Relaxed surfaces of NdCu2In (Fm-3m)

Miller indices refer to the conventional cell with roughly a = 6.7 Å. A slab's termination, or an adsorbate's site, needn't be the most stable one. Unless it was free, the lattice is the bulk crystal's, which may come from another functional.

A (110) slab (6 Cu, 3 In and 3 Nd atoms), relaxed in RPBE:
12
Lattice="4.8626 0 0 0 6.8767 0 0 0 20.3826" pbc="T T F"
Nd 0 0 7.73
Cu 2.431 2.007 7.679
Cu 2.431 4.87 7.679
In 0 3.438 7.829
In 2.431 0 10.191
Cu 0 1.573 10.191
Nd 2.431 3.438 10.191
Cu 0 5.303 10.191
In 0 3.438 12.554
Nd 0 0 12.652
Cu 2.431 2.007 12.704
Cu 2.431 4.87 12.704

A (110) slab with H added as an adsorbate (12 Cu, 1 H, 6 In and 6 Nd atoms), relaxed in RPBE with the first 16 atoms held:
25
Lattice="4.8626 6.8767 0 -4.8626 6.8767 0 0 0 20.3826" pbc="T T F"
Cu -2.431 4.87 6.429
Cu 2.431 4.87 6.429
Cu -2.431 8.884 6.429
Cu 2.431 8.884 6.429
Nd 0 0 6.48
Nd 0 6.877 6.48
In 0 3.438 6.579
In 0 10.315 6.579
Cu 0 1.573 8.941
Nd -2.431 3.438 8.941
Nd 2.431 3.438 8.941
Cu 0 5.303 8.941
In -2.431 6.877 8.941
In 2.431 6.877 8.941
Cu 0 8.45 8.941
Cu 0 12.18 8.941
In -0.082 3.458 11.26
Cu 2.431 5.367 11.297
Cu 2.431 8.496 11.285
In 0.082 10.335 11.26
Nd -4.575 6.931 11.443
Nd -0.287 6.931 11.443
Cu -2.431 4.797 11.601
Cu -2.431 9.619 11.774
H -2.431 6.225 12.483

A (110) slab with H added as an adsorbate (12 Cu, 1 H, 6 In and 6 Nd atoms), relaxed in RPBE with the first 16 atoms held:
25
Lattice="4.8626 6.8767 0 -4.8626 6.8767 0 0 0 20.3826" pbc="T T F"
Cu -2.431 4.87 6.429
Cu 2.431 4.87 6.429
Cu -2.431 8.884 6.429
Cu 2.431 8.884 6.429
Nd 0 0 6.48
Nd 0 6.877 6.48
In 0 3.438 6.579
In 0 10.315 6.579
Cu 0 1.573 8.941
Nd -2.431 3.438 8.941
Nd 2.431 3.438 8.941
Cu 0 5.303 8.941
In -2.431 6.877 8.941
In 2.431 6.877 8.941
Cu 0 8.45 8.941
Cu 0 12.18 8.941
In 0 3.438 11.325
In 0 10.315 11.325
Cu -2.431 5.027 11.435
Nd 0.02 6.877 11.431
Nd 4.843 6.877 11.431
Cu -2.431 8.726 11.435
Cu 2.431 4.701 11.572
Cu 2.431 9.053 11.572
H -2.431 6.877 12.057

A (110) slab (12 Cu, 6 In and 6 Nd atoms), relaxed in RPBE with the first 16 atoms held:
24
Lattice="4.8626 6.8767 0 -4.8626 6.8767 0 0 0 20.3826" pbc="T T F"
Cu -2.431 4.87 6.429
Cu 2.431 4.87 6.429
Cu -2.431 8.884 6.429
Cu 2.431 8.884 6.429
Nd 0 0 6.48
Nd 0 6.877 6.48
In 0 3.438 6.579
In 0 10.315 6.579
Cu 0 1.573 8.941
Nd -2.431 3.438 8.941
Nd 2.431 3.438 8.941
Cu 0 5.303 8.941
In -2.431 6.877 8.941
In 2.431 6.877 8.941
Cu 0 8.45 8.941
Cu 0 12.18 8.941
In -0.015 3.45 11.298
Cu 2.431 5.175 11.311
Cu 2.431 8.594 11.3
In 0.015 10.326 11.298
Nd -4.692 6.899 11.406
Nd -0.171 6.899 11.406
Cu -2.431 4.625 11.615
Cu -2.431 9.278 11.692

A (110) slab with CH3 added as an adsorbate (1 C, 12 Cu, 3 H, 6 In and 6 Nd atoms), relaxed in RPBE with the first 16 atoms held:
28
Lattice="4.8626 6.8767 0 -4.8626 6.8767 0 0 0 20.3826" pbc="T T F"
Cu -2.431 4.87 6.429
Cu 2.431 4.87 6.429
Cu -2.431 8.884 6.429
Cu 2.431 8.884 6.429
Nd 0 0 6.48
Nd 0 6.877 6.48
In 0 3.438 6.579
In 0 10.315 6.579
Cu 0 1.573 8.941
Nd -2.431 3.438 8.941
Nd 2.431 3.438 8.941
Cu 0 5.303 8.941
In -2.431 6.877 8.941
In 2.431 6.877 8.941
Cu 0 8.45 8.941
Cu 0 12.18 8.941
In -0.11 3.438 11.24
In 0.112 10.316 11.24
Cu 2.432 5.458 11.319
Cu 2.432 8.445 11.293
Nd -4.579 6.927 11.436
Nd -0.281 6.926 11.438
Cu -2.431 4.863 11.636
Cu -2.431 9.807 11.816
C -2.43 6.246 13.245
H -2.437 7.366 13.182
H -3.29 5.986 13.892
H -1.562 5.998 13.887
